Relaxed structures from a DFT study of H at the Σ11 (332)[1-10] symmetric tilt grain boundary in bcc Mo

They can include metastable forms and reference structures, such as a clean host or a free molecule. Learned potentials proposed many of the starting structures, and made any amorphous part.

A periodic cell (HMo152), relaxed in r2SCAN with the first 24 atoms held:
153
Lattice="8.9117 5.225 0 -8.9117 5.225 0 0 0 25.9668" pbc="T T T"
Mo 0 1.098 0.653
Mo -4.456 6.323 0.653
Mo 0 6.323 0.653
Mo 4.456 6.323 0.653
Mo -6.684 4.911 0.96
Mo -2.228 4.911 0.96
Mo 2.228 4.911 0.96
Mo 6.684 4.911 0.96
Mo -4.456 3.46 1.868
Mo 0 3.46 1.868
Mo 4.456 3.46 1.868
Mo 0 8.685 1.868
Mo 0 0.848 24.099
Mo -4.456 6.073 24.099
Mo 0 6.073 24.099
Mo 4.456 6.073 24.099
Mo -2.228 2.299 25.007
Mo 2.228 2.299 25.007
Mo -2.228 7.524 25.007
Mo 2.228 7.524 25.007
Mo -4.456 3.711 25.314
Mo 0 3.711 25.314
Mo 4.456 3.711 25.314
Mo 0 8.936 25.314
Mo -2.226 2.034 2.452
Mo 2.23 2.034 2.451
Mo -2.226 7.259 2.452
Mo 2.23 7.259 2.452
Mo 0.006 0.591 3.146
Mo -4.451 5.816 3.145
Mo 0.006 5.816 3.145
Mo 4.462 5.816 3.145
Mo -6.678 4.41 3.781
Mo -2.223 4.41 3.78
Mo 2.234 4.409 3.78
Mo 6.689 4.41 3.781
Mo -4.448 2.979 4.489
Mo 0.007 2.979 4.488
Mo 4.463 2.979 4.489
Mo 0.008 8.204 4.489
Mo -2.216 1.558 5.136
Mo 2.24 1.558 5.136
Mo -2.217 6.783 5.135
Mo 2.24 6.783 5.135
Mo 0.011 0.131 5.814
Mo -4.444 5.354 5.814
Mo 0.011 5.354 5.813
Mo 4.468 5.355 5.813
Mo -6.668 3.932 6.484
Mo -2.213 3.931 6.484
Mo 2.244 3.93 6.484
Mo 6.699 3.931 6.485
Mo 0.018 2.506 7.155
Mo -4.437 7.731 7.157
Mo 0.018 7.734 7.151
Mo 4.475 7.731 7.156
Mo -6.666 6.305 7.833
Mo -2.211 6.304 7.833
Mo 2.248 6.304 7.83
Mo 6.701 6.305 7.833
Mo -4.433 4.883 8.483
Mo 0.023 4.882 8.477
Mo 4.478 4.882 8.482
Mo 0.021 10.111 8.482
Mo 2.254 3.45 9.187
Mo -2.204 3.452 9.188
Mo -2.207 8.678 9.189
Mo 2.254 8.68 9.187
Mo 0.022 2.043 9.825
Mo -4.435 7.268 9.826
Mo 0.024 7.273 9.805
Mo 4.479 7.27 9.827
Mo -6.656 5.83 10.524
Mo -2.194 5.829 10.517
Mo 2.26 5.825 10.509
Mo 6.707 5.833 10.518
Mo -4.418 4.407 11.115
Mo 0.037 4.397 11.096
Mo 4.48 4.402 11.118
Mo 0.027 9.637 11.115
Mo 2.255 2.941 11.991
Mo -2.215 2.958 11.997
Mo -2.212 8.191 11.962
Mo 2.248 8.185 11.973
Mo 0.01 1.537 12.333
Mo -4.43 6.76 12.339
Mo 0.053 6.793 12.283
Mo 4.474 6.756 12.329
Mo 0.032 4.049 13.629
Mo -4.512 4.096 13.633
Mo 4.443 4.111 13.637
H -0.625 5.747 13.619
Mo -0.019 9.337 13.637
Mo -6.72 5.525 13.936
Mo -2.381 5.487 13.95
Mo 2.237 5.505 13.932
Mo 6.675 5.518 13.931
Mo -0.022 1.727 14.873
Mo -4.51 6.968 14.87
Mo 0 6.996 14.895
Mo 4.437 6.96 14.867
Mo -2.249 3.176 15.428
Mo 2.208 3.178 15.45
Mo -2.25 8.394 15.439
Mo 2.203 8.398 15.447
Mo -4.487 4.616 16.145
Mo 4.441 4.619 16.139
Mo -0.02 9.847 16.142
Mo -0.016 4.615 16.154
Mo -6.71 6.026 16.784
Mo -2.252 6.029 16.772
Mo 2.214 6.028 16.78
Mo 6.665 6.028 16.776
Mo -0.019 2.24 17.487
Mo -4.474 7.462 17.485
Mo -0.017 7.465 17.492
Mo 4.442 7.464 17.482
Mo -2.247 3.662 18.128
Mo 2.213 3.662 18.135
Mo -2.246 8.887 18.129
Mo 2.209 8.885 18.136
Mo -4.471 5.092 18.809
Mo -0.014 5.094 18.81
Mo 4.442 5.091 18.81
Mo -0.017 10.318 18.812
Mo -6.697 6.52 19.482
Mo -2.242 6.518 19.481
Mo 2.217 6.519 19.483
Mo 6.67 6.52 19.481
Mo -4.467 2.722 20.153
Mo -0.012 2.724 20.153
Mo 4.446 2.723 20.154
Mo -0.013 7.949 20.155
Mo -6.693 4.153 20.831
Mo -2.237 4.152 20.829
Mo 2.219 4.152 20.83
Mo 6.674 4.152 20.83
Mo -0.009 0.353 21.479
Mo -4.466 5.577 21.479
Mo -0.009 5.577 21.478
Mo 4.447 5.577 21.478
Mo -2.233 1.784 22.186
Mo 2.223 1.785 22.186
Mo -2.233 7.009 22.186
Mo 2.223 7.009 22.186
Mo -4.462 3.195 22.82
Mo -0.007 3.195 22.82
Mo 4.45 3.195 22.82
Mo -0.006 8.42 22.82
Mo -6.687 4.641 23.517
Mo -2.231 4.641 23.516
Mo 2.225 4.641 23.516
Mo 6.681 4.642 23.516

A periodic cell (HMo151), relaxed in r2SCAN with the first 24 atoms held:
152
Lattice="8.9117 5.225 0 -8.9117 5.225 0 0 0 25.9668" pbc="T T T"
Mo 0 1.098 0.653
Mo -4.456 6.323 0.653
Mo 0 6.323 0.653
Mo 4.456 6.323 0.653
Mo -6.684 4.911 0.96
Mo -2.228 4.911 0.96
Mo 2.228 4.911 0.96
Mo 6.684 4.911 0.96
Mo -4.456 3.46 1.868
Mo 0 3.46 1.868
Mo 4.456 3.46 1.868
Mo 0 8.685 1.868
Mo 0 0.848 24.099
Mo -4.456 6.073 24.099
Mo 0 6.073 24.099
Mo 4.456 6.073 24.099
Mo -2.228 2.299 25.007
Mo 2.228 2.299 25.007
Mo -2.228 7.524 25.007
Mo 2.228 7.524 25.007
Mo -4.456 3.711 25.314
Mo 0 3.711 25.314
Mo 4.456 3.711 25.314
Mo 0 8.936 25.314
Mo -2.229 2.027 2.463
Mo 2.228 2.027 2.459
Mo -2.229 7.252 2.46
Mo 2.227 7.253 2.463
Mo 0.001 0.585 3.159
Mo -4.456 5.808 3.157
Mo 0 5.81 3.159
Mo 4.456 5.808 3.157
Mo -6.683 4.399 3.796
Mo -2.228 4.399 3.797
Mo 2.227 4.397 3.795
Mo 6.685 4.397 3.795
Mo -4.456 2.966 4.508
Mo 0.001 2.966 4.503
Mo 4.456 2.965 4.499
Mo -0.002 8.193 4.503
Mo -2.228 1.542 5.157
Mo 2.237 1.543 5.164
Mo -2.233 6.768 5.164
Mo 2.232 6.767 5.158
Mo 0.003 0.112 5.837
Mo -4.456 5.336 5.839
Mo 0.001 5.338 5.838
Mo 4.456 5.328 5.835
Mo -2.228 3.912 6.511
Mo 2.231 3.907 6.51
Mo -2.227 9.132 6.51
Mo 2.232 9.135 6.51
Mo 0.007 2.483 7.178
Mo -4.451 7.706 7.21
Mo 0 7.707 7.177
Mo 4.461 7.712 7.189
Mo -6.671 6.276 7.869
Mo -2.236 6.277 7.87
Mo 2.238 6.273 7.868
Mo 6.68 6.273 7.864
Mo 4.459 4.844 8.51
Mo -4.455 4.868 8.529
Mo 0 4.852 8.508
Mo 0.01 10.075 8.507
Mo -2.227 3.428 9.222
Mo 2.247 3.411 9.236
Mo -2.237 8.636 9.237
Mo 2.233 8.646 9.22
Mo 0.005 2 9.836
Mo -0.001 7.224 9.836
Mo -4.44 7.23 9.937
Mo 4.463 7.26 9.864
Mo 6.687 5.779 10.543
Mo -6.648 5.81 10.589
Mo -2.259 5.809 10.6
Mo 2.235 5.776 10.551
Mo 0.022 4.338 11.092
Mo 4.468 4.376 11.094
Mo -0.013 9.56 11.094
Mo -4.447 4.422 11.164
Mo 2.22 8.159 12.042
Mo -2.203 2.938 12.055
H -5.721 6.335 12.25
Mo -0.012 1.489 12.311
Mo 2.273 2.812 12.268
Mo 0.008 6.712 12.314
Mo 4.461 6.758 12.338
Mo -2.246 8 12.267
Mo -4.447 4.081 13.625
Mo 0.031 4.158 13.603
Mo 4.461 4.158 13.579
Mo -0.03 9.381 13.602
Mo -6.642 5.568 13.902
Mo -2.277 5.563 13.881
Mo 2.234 5.593 13.99
Mo 6.679 5.594 13.991
Mo -4.447 6.98 14.646
Mo 0.005 1.789 14.814
Mo -0.011 7.013 14.814
Mo 4.457 6.998 14.855
Mo -2.216 3.204 15.421
Mo 2.251 3.186 15.392
Mo -2.25 8.41 15.392
Mo 2.215 8.426 15.42
Mo 4.455 4.627 16.099
Mo -4.455 4.667 16.105
Mo -0.006 4.65 16.106
Mo 0.006 9.874 16.106
Mo -6.671 6.058 16.724
Mo -2.241 6.061 16.724
Mo 2.225 6.05 16.753
Mo 6.685 6.051 16.754
Mo -4.455 7.487 17.412
Mo 0.01 2.262 17.452
Mo -0.008 7.488 17.454
Mo 4.457 7.484 17.458
Mo -2.226 3.685 18.106
Mo 2.229 3.68 18.099
Mo -2.23 8.906 18.098
Mo 2.225 8.911 18.105
Mo -4.456 5.114 18.772
Mo -0.004 5.112 18.781
Mo 4.455 5.101 18.785
Mo 0.005 10.337 18.782
Mo -2.237 6.539 19.45
Mo -2.227 1.313 19.457
Mo 2.236 1.314 19.45
Mo 2.227 6.538 19.458
Mo -4.456 2.737 20.133
Mo 0 2.736 20.131
Mo 4.455 2.734 20.126
Mo -0.002 7.963 20.13
Mo -6.683 4.167 20.809
Mo -2.229 4.167 20.808
Mo 2.227 4.164 20.81
Mo 6.685 4.163 20.809
Mo 0.001 0.363 21.46
Mo -4.457 5.586 21.461
Mo -0.005 5.588 21.459
Mo 4.455 5.585 21.462
Mo -2.227 1.792 22.171
Mo 2.229 1.792 22.169
Mo -2.228 7.017 22.169
Mo 2.227 7.016 22.171
Mo -4.457 3.201 22.809
Mo -0.001 3.201 22.811
Mo 4.455 3.199 22.811
Mo -0.001 8.425 22.811
Mo -6.685 4.646 23.506
Mo -2.228 4.646 23.506
Mo 2.226 4.646 23.505
Mo 6.683 4.646 23.505

A slab (HMo152), relaxed in r2SCAN with the first 24 atoms held:
153
Lattice="8.9117 5.225 0 -8.9117 5.225 0 0 0 37.54" pbc="T T F"
Mo -0.002 0.821 16.909
Mo -4.458 6.046 16.909
Mo -0.002 6.046 16.909
Mo 4.454 6.046 16.909
Mo -2.23 2.281 17.808
Mo 2.226 2.281 17.808
Mo -2.23 7.506 17.808
Mo 2.226 7.506 17.808
Mo -4.458 3.699 18.123
Mo -0.002 3.699 18.123
Mo 4.454 3.699 18.123
Mo -0.002 8.924 18.123
Mo -0.002 1.111 19.419
Mo -4.458 6.336 19.419
Mo -0.002 6.336 19.419
Mo 4.454 6.336 19.419
Mo -6.686 4.928 19.713
Mo -2.23 4.928 19.713
Mo 2.226 4.928 19.713
Mo 6.682 4.928 19.713
Mo -4.458 3.476 20.641
Mo -0.002 3.476 20.641
Mo 4.454 3.476 20.641
Mo -0.002 8.701 20.641
H -5.196 5.999 5.935
Mo -4.418 4.213 6.497
Mo 0 4.203 6.483
Mo 4.454 4.223 6.479
Mo -0.016 9.423 6.478
Mo -6.721 5.54 7.024
Mo 6.688 5.542 7.046
Mo -2.195 5.537 7.056
Mo 2.221 5.541 7.052
Mo 0 1.809 7.62
Mo 0.002 7.04 7.621
Mo 4.462 7.031 7.615
Mo -4.467 7.051 7.568
Mo -2.224 3.145 8.188
Mo 2.223 3.158 8.194
Mo -2.235 8.381 8.181
Mo 2.227 8.388 8.17
Mo -4.456 4.628 8.906
Mo -0.003 4.619 8.915
Mo 4.454 4.616 8.91
Mo -0.006 9.847 8.915
Mo -6.694 6.012 9.567
Mo -2.229 6.013 9.567
Mo 2.226 6.012 9.57
Mo 6.681 6.012 9.572
Mo -4.455 7.47 10.242
Mo -0.001 2.243 10.258
Mo 0.001 7.472 10.252
Mo 4.453 7.469 10.25
Mo -2.233 3.656 10.929
Mo 2.225 3.653 10.925
Mo -2.233 8.878 10.928
Mo 2.226 8.881 10.923
Mo -4.458 5.086 11.629
Mo -0.003 5.085 11.63
Mo 4.453 5.084 11.628
Mo -0.003 10.309 11.631
Mo -6.686 6.515 12.283
Mo -2.233 6.517 12.285
Mo 2.224 6.516 12.287
Mo 6.678 6.516 12.288
Mo -4.462 2.72 12.955
Mo -0.003 2.719 12.956
Mo 4.452 2.721 12.954
Mo -0.003 7.945 12.956
Mo -6.687 4.139 13.64
Mo -2.232 4.138 13.64
Mo 2.225 4.139 13.64
Mo 6.68 4.139 13.641
Mo -0.003 0.335 14.276
Mo -4.46 5.561 14.274
Mo -0.004 5.561 14.276
Mo 4.452 5.561 14.275
Mo -2.231 1.766 14.979
Mo 2.225 1.766 14.979
Mo -2.232 6.99 14.978
Mo 2.224 6.991 14.979
Mo -4.46 3.174 15.619
Mo -0.003 3.174 15.62
Mo 4.452 3.173 15.62
Mo -0.004 8.399 15.62
Mo -6.687 4.622 16.31
Mo -2.231 4.621 16.31
Mo 2.225 4.622 16.31
Mo 6.68 4.621 16.31
Mo -2.231 2.046 21.228
Mo 2.225 2.046 21.228
Mo -2.231 7.27 21.228
Mo 2.225 7.271 21.228
Mo -0.003 0.598 21.921
Mo -4.459 5.823 21.921
Mo -0.003 5.823 21.921
Mo 4.452 5.823 21.921
Mo -6.686 4.416 22.561
Mo -2.23 4.416 22.561
Mo 2.225 4.416 22.561
Mo 6.681 4.416 22.561
Mo -4.459 2.985 23.266
Mo -0.003 2.985 23.266
Mo 4.453 2.985 23.265
Mo -0.003 8.21 23.266
Mo -2.23 1.564 23.899
Mo 2.226 1.564 23.899
Mo -2.23 6.789 23.899
Mo 2.226 6.789 23.899
Mo -0.003 0.144 24.584
Mo -4.459 5.369 24.584
Mo -0.003 5.369 24.584
Mo 4.453 5.369 24.584
Mo -6.687 3.94 25.254
Mo -2.231 3.94 25.254
Mo 2.225 3.94 25.254
Mo 6.681 3.94 25.254
Mo -0.001 2.508 25.911
Mo -4.457 7.733 25.911
Mo -0.002 7.733 25.911
Mo 4.454 7.733 25.911
Mo -6.687 6.303 26.613
Mo -2.231 6.303 26.613
Mo 2.225 6.303 26.613
Mo 6.681 6.303 26.613
Mo -4.457 4.893 27.289
Mo -0.001 4.893 27.29
Mo 4.455 4.893 27.29
Mo -0.001 10.118 27.29
Mo -2.23 3.434 27.971
Mo 2.226 3.434 27.971
Mo -2.23 8.659 27.971
Mo 2.226 8.659 27.971
Mo -0.001 2.046 28.631
Mo -4.457 7.271 28.631
Mo -0.001 7.271 28.631
Mo 4.455 7.271 28.631
Mo -6.684 5.804 29.36
Mo -2.228 5.803 29.36
Mo 2.228 5.804 29.36
Mo 6.683 5.803 29.36
Mo -4.458 4.457 29.921
Mo -0.002 4.457 29.921
Mo 4.454 4.457 29.921
Mo -0.002 9.681 29.921
Mo -2.231 2.964 30.494
Mo 2.225 2.964 30.494
Mo -2.231 8.189 30.494
Mo 2.225 8.189 30.494
Mo -0.003 1.623 31.055
Mo -4.459 6.848 31.055
Mo -0.003 6.848 31.055
Mo 4.453 6.848 31.055

A slab (HMo152), relaxed in r2SCAN with the first 24 atoms held:
153
Lattice="8.9117 5.225 0 -8.9117 5.225 0 0 0 37.54" pbc="T T F"
Mo -0.002 0.821 16.909
Mo -4.458 6.046 16.909
Mo -0.002 6.046 16.909
Mo 4.454 6.046 16.909
Mo -2.23 2.281 17.808
Mo 2.226 2.281 17.808
Mo -2.23 7.506 17.808
Mo 2.226 7.506 17.808
Mo -4.458 3.699 18.123
Mo -0.002 3.699 18.123
Mo 4.454 3.699 18.123
Mo -0.002 8.924 18.123
Mo -0.002 1.111 19.419
Mo -4.458 6.336 19.419
Mo -0.002 6.336 19.419
Mo 4.454 6.336 19.419
Mo -6.686 4.928 19.713
Mo -2.23 4.928 19.713
Mo 2.226 4.928 19.713
Mo 6.682 4.928 19.713
Mo -4.458 3.476 20.641
Mo -0.002 3.476 20.641
Mo 4.454 3.476 20.641
Mo -0.002 8.701 20.641
Mo -4.458 4.199 6.487
Mo -0.002 4.199 6.487
Mo 4.454 4.199 6.487
Mo -0.002 9.424 6.487
Mo -6.687 5.54 7.047
Mo -2.231 5.54 7.047
Mo 2.225 5.54 7.047
Mo 6.681 5.54 7.047
Mo -0.002 1.807 7.62
Mo -4.458 7.032 7.62
Mo -0.002 7.032 7.62
Mo 4.454 7.032 7.62
Mo -2.228 3.154 8.181
Mo 2.228 3.154 8.181
Mo -2.228 8.379 8.181
Mo 2.228 8.379 8.181
Mo -4.457 4.621 8.91
Mo -0.001 4.621 8.91
Mo 4.455 4.621 8.91
Mo -0.001 9.846 8.91
Mo -6.685 6.01 9.569
Mo -2.229 6.01 9.569
Mo 2.227 6.01 9.569
Mo 6.682 6.01 9.569
Mo 0 2.244 10.252
Mo -4.456 7.469 10.252
Mo 0 7.469 10.252
Mo 4.455 7.469 10.252
Mo -2.231 3.654 10.927
Mo 2.225 3.654 10.927
Mo -2.231 8.879 10.927
Mo 2.225 8.879 10.927
Mo -4.457 5.084 11.63
Mo -0.001 5.084 11.63
Mo 4.455 5.084 11.63
Mo -0.001 10.309 11.63
Mo -6.686 6.516 12.287
Mo -2.231 6.516 12.287
Mo 2.225 6.516 12.287
Mo 6.681 6.515 12.287
Mo -4.459 2.72 12.956
Mo -0.003 2.72 12.956
Mo 4.453 2.72 12.956
Mo -0.003 7.944 12.956
Mo -6.686 4.139 13.64
Mo -2.23 4.138 13.64
Mo 2.226 4.139 13.64
Mo 6.682 4.139 13.64
Mo -0.003 0.335 14.276
Mo -4.459 5.56 14.276
Mo -0.003 5.56 14.276
Mo 4.453 5.56 14.276
Mo -2.23 1.765 14.979
Mo 2.225 1.765 14.979
Mo -2.23 6.99 14.979
Mo 2.225 6.99 14.979
Mo -4.459 3.173 15.62
Mo -0.003 3.173 15.62
Mo 4.453 3.173 15.619
Mo -0.003 8.398 15.62
Mo -6.687 4.621 16.31
Mo -2.231 4.621 16.31
Mo 2.225 4.621 16.31
Mo 6.681 4.621 16.311
Mo -2.231 2.046 21.226
Mo 2.225 2.045 21.229
Mo -2.231 7.27 21.228
Mo 2.224 7.27 21.228
Mo -0.004 0.598 21.921
Mo -4.459 5.823 21.921
Mo -0.004 5.823 21.921
Mo 4.453 5.823 21.92
Mo -6.686 4.414 22.56
Mo -2.231 4.415 22.561
Mo 2.225 4.416 22.561
Mo 6.681 4.416 22.557
Mo -4.459 2.985 23.264
Mo -0.004 2.985 23.265
Mo 4.453 2.986 23.266
Mo -0.003 8.21 23.266
Mo -2.23 1.563 23.899
Mo 2.225 1.565 23.897
Mo -2.229 6.79 23.898
Mo 2.226 6.788 23.898
Mo -0.003 0.142 24.583
Mo -4.458 5.369 24.584
Mo -0.005 5.369 24.586
Mo 4.452 5.368 24.582
Mo -6.687 3.94 25.253
Mo -2.23 3.942 25.253
Mo 2.224 3.94 25.254
Mo 6.683 3.935 25.261
Mo -0.001 2.509 25.911
Mo -4.461 7.731 25.908
Mo 0.003 7.729 25.913
Mo 4.454 7.733 25.91
Mo -6.687 6.3 26.612
Mo -2.229 6.305 26.62
Mo 2.225 6.303 26.611
Mo 6.68 6.307 26.611
Mo -4.455 4.893 27.288
Mo -0.001 4.894 27.297
Mo 4.459 4.889 27.283
Mo -0.004 10.115 27.289
Mo -2.238 8.67 27.941
Mo -2.23 3.435 27.972
Mo 2.228 3.434 27.968
Mo 2.227 8.653 27.973
Mo -0.003 2.044 28.626
Mo -4.452 7.275 28.635
Mo -0.006 7.277 28.645
Mo 4.455 7.262 28.629
Mo -6.684 5.804 29.344
Mo 2.233 5.795 29.349
Mo 6.677 5.789 29.348
Mo -2.233 5.813 29.362
Mo 4.466 4.442 29.924
Mo -4.459 4.458 29.916
Mo -0.001 4.47 29.926
Mo 0.003 9.681 29.912
Mo -2.228 2.958 30.487
Mo 2.227 2.955 30.487
Mo 2.227 8.185 30.49
Mo -2.248 8.169 30.561
Mo -0.003 1.621 31.047
Mo -4.501 6.826 31.072
Mo 4.452 6.846 31.05
Mo -0.028 6.884 31.085
H -1.434 7.594 32.164

A slab (HMo152), relaxed in r2SCAN with the first 24 atoms held:
153
Lattice="8.9117 5.225 0 -8.9117 5.225 0 0 0 37.54" pbc="T T F"
Mo -0.002 0.821 16.909
Mo -4.458 6.046 16.909
Mo -0.002 6.046 16.909
Mo 4.454 6.046 16.909
Mo -2.23 2.281 17.808
Mo 2.226 2.281 17.808
Mo -2.23 7.506 17.808
Mo 2.226 7.506 17.808
Mo -4.458 3.699 18.123
Mo -0.002 3.699 18.123
Mo 4.454 3.699 18.123
Mo -0.002 8.924 18.123
Mo -0.002 1.111 19.419
Mo -4.458 6.336 19.419
Mo -0.002 6.336 19.419
Mo 4.454 6.336 19.419
Mo -6.686 4.928 19.713
Mo -2.23 4.928 19.713
Mo 2.226 4.928 19.713
Mo 6.682 4.928 19.713
Mo -4.458 3.476 20.641
Mo -0.002 3.476 20.641
Mo 4.454 3.476 20.641
Mo -0.002 8.701 20.641
H 0.013 2.391 5.778
Mo -4.458 4.206 6.486
Mo -0.001 4.183 6.478
Mo 4.456 4.205 6.485
Mo -0.003 9.388 6.48
Mo -6.665 5.516 7.045
Mo 6.661 5.515 7.047
Mo -2.22 5.544 7.052
Mo 2.217 5.544 7.054
Mo -0.001 1.797 7.537
Mo -4.46 7.04 7.62
Mo 4.457 7.039 7.62
Mo -0.002 7.051 7.625
Mo -2.224 3.154 8.189
Mo 2.225 3.154 8.19
Mo -2.235 8.381 8.183
Mo 2.235 8.382 8.182
Mo -4.455 4.622 8.913
Mo 0 4.618 8.91
Mo 4.455 4.622 8.913
Mo -0.001 9.843 8.909
Mo -6.695 6.012 9.563
Mo -2.227 6.009 9.568
Mo 2.225 6.01 9.569
Mo 6.693 6.012 9.564
Mo 0 2.239 10.273
Mo -4.458 7.468 10.252
Mo 0 7.468 10.258
Mo 4.458 7.468 10.251
Mo -2.228 3.652 10.926
Mo 2.224 3.652 10.925
Mo -2.23 8.878 10.929
Mo 2.225 8.878 10.929
Mo -4.459 5.084 11.629
Mo -0.001 5.087 11.629
Mo 4.457 5.083 11.629
Mo -0.001 10.309 11.629
Mo -6.684 6.513 12.287
Mo -2.231 6.515 12.287
Mo 2.227 6.515 12.287
Mo 6.679 6.513 12.287
Mo -0.003 2.718 12.948
Mo -4.458 2.719 12.956
Mo 4.452 2.719 12.956
Mo -0.003 7.944 12.958
Mo -6.686 4.137 13.641
Mo -2.229 4.138 13.639
Mo 2.225 4.138 13.64
Mo 6.682 4.138 13.641
Mo -0.003 0.336 14.276
Mo -4.459 5.559 14.277
Mo -0.003 5.558 14.275
Mo 4.453 5.559 14.277
Mo -2.229 1.765 14.978
Mo 2.224 1.765 14.978
Mo -2.231 6.99 14.98
Mo 2.226 6.99 14.98
Mo -4.459 3.173 15.62
Mo -0.003 3.173 15.621
Mo 4.453 3.173 15.62
Mo -0.003 8.398 15.619
Mo -6.686 4.622 16.311
Mo -2.231 4.621 16.31
Mo 2.225 4.621 16.311
Mo 6.68 4.622 16.31
Mo -2.231 2.046 21.228
Mo 2.225 2.046 21.228
Mo -2.231 7.271 21.228
Mo 2.225 7.271 21.228
Mo -0.003 0.598 21.921
Mo -4.459 5.823 21.921
Mo -0.003 5.823 21.921
Mo 4.452 5.823 21.921
Mo -6.686 4.416 22.561
Mo -2.231 4.416 22.561
Mo 2.225 4.416 22.561
Mo 6.681 4.416 22.561
Mo -4.459 2.986 23.265
Mo -0.003 2.986 23.265
Mo 4.453 2.986 23.265
Mo -0.003 8.211 23.265
Mo -2.23 1.564 23.898
Mo 2.226 1.564 23.898
Mo -2.23 6.789 23.898
Mo 2.226 6.789 23.898
Mo -0.003 0.144 24.584
Mo -4.459 5.369 24.584
Mo -0.003 5.37 24.584
Mo 4.453 5.369 24.584
Mo -6.687 3.941 25.254
Mo -2.231 3.941 25.254
Mo 2.225 3.941 25.254
Mo 6.681 3.941 25.254
Mo -0.002 2.508 25.911
Mo -4.457 7.734 25.91
Mo -0.002 7.734 25.91
Mo 4.454 7.733 25.91
Mo -6.687 6.304 26.613
Mo -2.231 6.304 26.613
Mo 2.225 6.304 26.613
Mo 6.681 6.304 26.613
Mo -4.457 4.893 27.289
Mo -0.001 4.894 27.289
Mo 4.455 4.893 27.289
Mo -0.001 10.118 27.289
Mo -2.23 3.435 27.971
Mo 2.226 3.435 27.971
Mo -2.23 8.66 27.971
Mo 2.226 8.66 27.971
Mo -0.001 2.046 28.63
Mo -4.457 7.271 28.63
Mo -0.001 7.271 28.63
Mo 4.455 7.271 28.63
Mo -6.684 5.804 29.36
Mo -2.228 5.804 29.36
Mo 2.228 5.804 29.36
Mo 6.683 5.804 29.36
Mo -4.458 4.457 29.92
Mo -0.002 4.457 29.92
Mo 4.454 4.457 29.92
Mo -0.002 9.682 29.92
Mo -2.231 2.965 30.494
Mo 2.225 2.965 30.494
Mo -2.231 8.19 30.494
Mo 2.225 8.19 30.494
Mo -0.003 1.624 31.054
Mo -4.459 6.849 31.054
Mo -0.003 6.849 31.054
Mo 4.453 6.849 31.054
